Relaxed structures: Pm-3m MgPd(110) on P-3m1 HfTe2(0001)

8 cells of MgPd(110) on 8 of HfTe2(0001), with [1-11] along [5-4-10]; the film is strained by +1.5% and −3.9% in the plane and +1.2% along its normal. The learned potential PET-MAD placed the film on the substrate, for up to three pairs of terminations. DFT then relaxed up to 6 Å on each side of the interface, with the rest of the substrate held and the rest of the film rigid, and the same atoms of each slab alone.

The interface (16 Hf, 48 Mg, 48 Pd and 32 Te atoms), relaxed in r2SCAN+rVV10:
144
Lattice="-1.982 10.2989 0 -9.9101 -3.433 0 0 0 38.4" pbc="T T F"
Te -7.931 -2.292 7.108
Te -9.913 1.142 7.108
Te -5.949 1.141 7.108
Te -1.985 1.142 7.108
Te -7.931 4.574 7.108
Te -3.967 4.574 7.108
Te -5.949 8.008 7.108
Te -1.985 8.008 7.108
Hf -7.932 -0.009 8.862
Hf -3.968 -0.009 8.862
Hf -9.914 3.424 8.862
Hf -5.95 3.424 8.862
Hf -1.986 3.424 8.862
Hf -7.932 6.857 8.862
Hf -3.968 6.857 8.862
Hf -1.986 10.29 8.862
Te -9.914 -1.145 10.609
Te -5.95 -1.145 10.609
Te -7.932 2.288 10.609
Te -3.968 2.288 10.609
Te -9.914 5.721 10.609
Te -5.95 5.721 10.609
Te -1.986 5.721 10.609
Te -3.968 9.154 10.609
Te -7.991 -2.306 13.843
Te -5.99 1.116 13.847
Te -7.986 4.544 13.829
Te -9.968 1.126 13.9
Te -1.971 1.164 13.921
Te -3.941 4.603 13.886
Te -5.929 8.014 13.858
Te -1.975 8.016 13.892
Hf -5.963 3.436 15.508
Hf -7.964 6.85 15.488
Hf -7.987 -0.046 15.574
Hf -3.983 0.021 15.555
Hf -9.937 3.401 15.619
Hf -3.933 6.911 15.616
Hf -1.983 10.274 15.649
Hf -2.012 3.446 15.669
Te -5.94 -1.201 17.319
Te -7.899 2.221 17.315
Te -5.978 5.747 17.251
Te -9.92 -1.185 17.434
Te -4.088 2.311 17.37
Te -9.818 5.683 17.409
Te -4.023 9.217 17.417
Te -2.016 5.758 17.519
Mg -7.361 -2.068 19.923
Mg -5.111 0.038 19.924
Mg -11.624 6.049 19.91
Mg -3.951 7.277 19.896
Mg -10.566 0.89 19.972
Mg -2.845 2.142 19.997
Mg -8.392 3.091 20.001
Mg -6.163 5.169 20.011
Pd -10.039 -1.644 20.114
Pd -2.412 -0.465 20.11
Pd -5.58 2.606 20.134
Pd -8.951 5.639 20.104
Pd -7.836 0.531 20.161
Pd -11.164 3.423 20.156
Pd -3.375 4.741 20.202
Pd -6.648 7.759 20.18
Pd -6.261 -1.02 22.211
Pd -4.005 1.073 22.216
Pd -9.493 1.982 22.238
Pd -1.773 3.244 22.245
Pd -7.269 4.122 22.221
Pd -5.012 6.247 22.223
Pd -10.487 7.139 22.199
Pd -2.795 8.377 22.204
Mg -8.962 -0.585 22.308
Mg -1.294 0.663 22.284
Mg -6.733 1.558 22.299
Mg -4.52 3.662 22.314
Mg -9.998 4.553 22.296
Mg -2.301 5.814 22.344
Mg -7.768 6.688 22.297
Mg -5.517 8.811 22.309
Mg -7.375 -2.106 24.497
Pd -10.096 -1.682 24.533
Pd -2.411 -0.406 24.536
Mg -5.141 0.029 24.501
Pd -7.865 0.475 24.543
Mg -10.59 0.891 24.517
Mg -2.911 2.166 24.502
Pd -5.636 2.605 24.544
Mg -8.365 3.046 24.503
Mg -6.136 5.183 24.496
Pd -8.871 5.618 24.537
Mg -11.589 6.042 24.492
Mg -3.908 7.321 24.505
Pd -6.637 7.754 24.54
Pd -11.09 3.468 24.552
Pd -3.408 4.741 24.556
Pd -6.258 -1.041 26.776
Mg -8.984 -0.612 26.776
Mg -1.303 0.675 26.776
Pd -4.029 1.105 26.776
Mg -6.754 1.534 26.776
Pd -9.479 1.963 26.776
Pd -1.799 3.25 26.776
Mg -4.524 3.679 26.776
Pd -7.249 4.108 26.776
Mg -9.975 4.538 26.776
Mg -2.294 5.825 26.776
Pd -5.02 6.254 26.776
Mg -7.745 6.683 26.776
Pd -10.47 7.112 26.776
Pd -2.79 8.4 26.776
Mg -5.515 8.829 26.776
Mg -7.373 -2.113 28.982
Pd -10.097 -1.683 29.02
Pd -2.417 -0.396 29.02
Mg -5.143 0.033 28.982
Pd -7.868 0.462 29.02
Mg -10.594 0.891 28.982
Mg -2.913 2.178 28.982
Pd -5.638 2.608 29.02
Mg -8.364 3.037 28.982
Pd -11.088 3.466 29.02
Pd -3.408 4.753 29.02
Mg -6.134 5.182 28.982
Pd -8.859 5.612 29.02
Mg -11.585 6.04 28.982
Mg -3.904 7.328 28.982
Pd -6.629 7.757 29.02
Pd -6.26 -1.035 31.1
Pd -4.03 1.111 31.1
Pd -9.48 1.969 31.1
Pd -1.8 3.257 31.1
Pd -7.251 4.115 31.1
Pd -5.021 6.26 31.1
Pd -10.471 7.119 31.1
Pd -2.791 8.406 31.1
Mg -8.984 -0.604 31.348
Mg -1.304 0.684 31.348
Mg -6.755 1.542 31.348
Mg -4.525 3.688 31.348
Mg -9.975 4.546 31.348
Mg -2.295 5.833 31.348
Mg -7.746 6.691 31.348
Mg -5.516 8.837 31.348

The strained slab of Pm-3m MgPd(110) alone (48 Mg and 48 Pd atoms), relaxed in r2SCAN+rVV10:
96
Lattice="-1.982 10.2989 0 -9.9101 -3.433 0 0 0 25.6" pbc="T T F"
Mg -7.375 -2.127 7.056
Mg -5.144 0.018 7.057
Mg -10.595 0.877 7.058
Mg -2.915 2.165 7.057
Mg -8.366 3.023 7.057
Mg -6.136 5.168 7.057
Mg -11.586 6.026 7.056
Mg -3.906 7.314 7.057
Pd -10.1 -1.698 7.371
Pd -2.419 -0.41 7.371
Pd -7.869 0.448 7.371
Pd -5.64 2.593 7.371
Pd -11.091 3.452 7.371
Pd -3.41 4.739 7.371
Pd -8.861 5.598 7.371
Pd -6.632 7.743 7.371
Pd -6.259 -1.055 9.4
Pd -4.029 1.091 9.4
Pd -9.479 1.949 9.4
Pd -1.799 3.236 9.4
Pd -7.25 4.094 9.4
Pd -5.02 6.24 9.4
Pd -10.47 7.098 9.4
Pd -2.79 8.386 9.4
Mg -8.984 -0.626 9.482
Mg -1.304 0.661 9.482
Mg -6.754 1.519 9.482
Mg -4.525 3.665 9.482
Mg -9.975 4.523 9.482
Mg -2.295 5.811 9.482
Mg -7.745 6.669 9.482
Mg -5.515 8.815 9.482
Mg -7.374 -2.128 11.656
Pd -10.1 -1.699 11.705
Pd -2.42 -0.411 11.705
Mg -5.145 0.018 11.656
Pd -7.87 0.447 11.705
Mg -10.595 0.876 11.656
Mg -2.915 2.163 11.656
Pd -5.64 2.592 11.705
Mg -8.365 3.021 11.656
Pd -11.091 3.451 11.705
Pd -3.41 4.738 11.705
Mg -6.136 5.167 11.656
Pd -8.861 5.596 11.705
Mg -11.586 6.025 11.656
Mg -3.906 7.313 11.656
Pd -6.631 7.742 11.705
Pd -6.26 -1.055 13.919
Mg -8.986 -0.626 13.919
Mg -1.305 0.661 13.919
Pd -4.031 1.09 13.919
Mg -6.756 1.519 13.919
Pd -9.481 1.949 13.919
Pd -1.801 3.236 13.919
Mg -4.526 3.665 13.919
Pd -7.251 4.094 13.919
Mg -9.977 4.523 13.919
Mg -2.296 5.811 13.919
Pd -5.022 6.24 13.919
Mg -7.747 6.669 13.919
Pd -10.472 7.098 13.919
Pd -2.792 8.385 13.919
Mg -5.517 8.814 13.919
Mg -7.375 -2.127 16.125
Mg -5.145 0.018 16.125
Mg -10.595 0.877 16.125
Mg -2.915 2.164 16.125
Mg -8.366 3.022 16.125
Mg -6.136 5.168 16.125
Mg -11.586 6.026 16.125
Mg -3.906 7.313 16.125
Pd -10.099 -1.698 16.163
Pd -2.419 -0.41 16.163
Pd -7.87 0.448 16.163
Pd -5.64 2.594 16.163
Pd -11.09 3.452 16.163
Pd -3.41 4.739 16.163
Pd -8.861 5.597 16.163
Pd -6.631 7.743 16.163
Pd -6.262 -1.049 18.243
Pd -4.032 1.097 18.243
Pd -9.482 1.955 18.243
Pd -1.802 3.242 18.243
Pd -7.253 4.101 18.243
Pd -5.023 6.246 18.243
Pd -10.473 7.104 18.243
Pd -2.793 8.392 18.243
Mg -8.986 -0.618 18.491
Mg -1.306 0.669 18.491
Mg -6.757 1.528 18.491
Mg -4.527 3.673 18.491
Mg -9.977 4.532 18.491
Mg -2.297 5.819 18.491
Mg -7.748 6.677 18.491
Mg -5.518 8.823 18.491
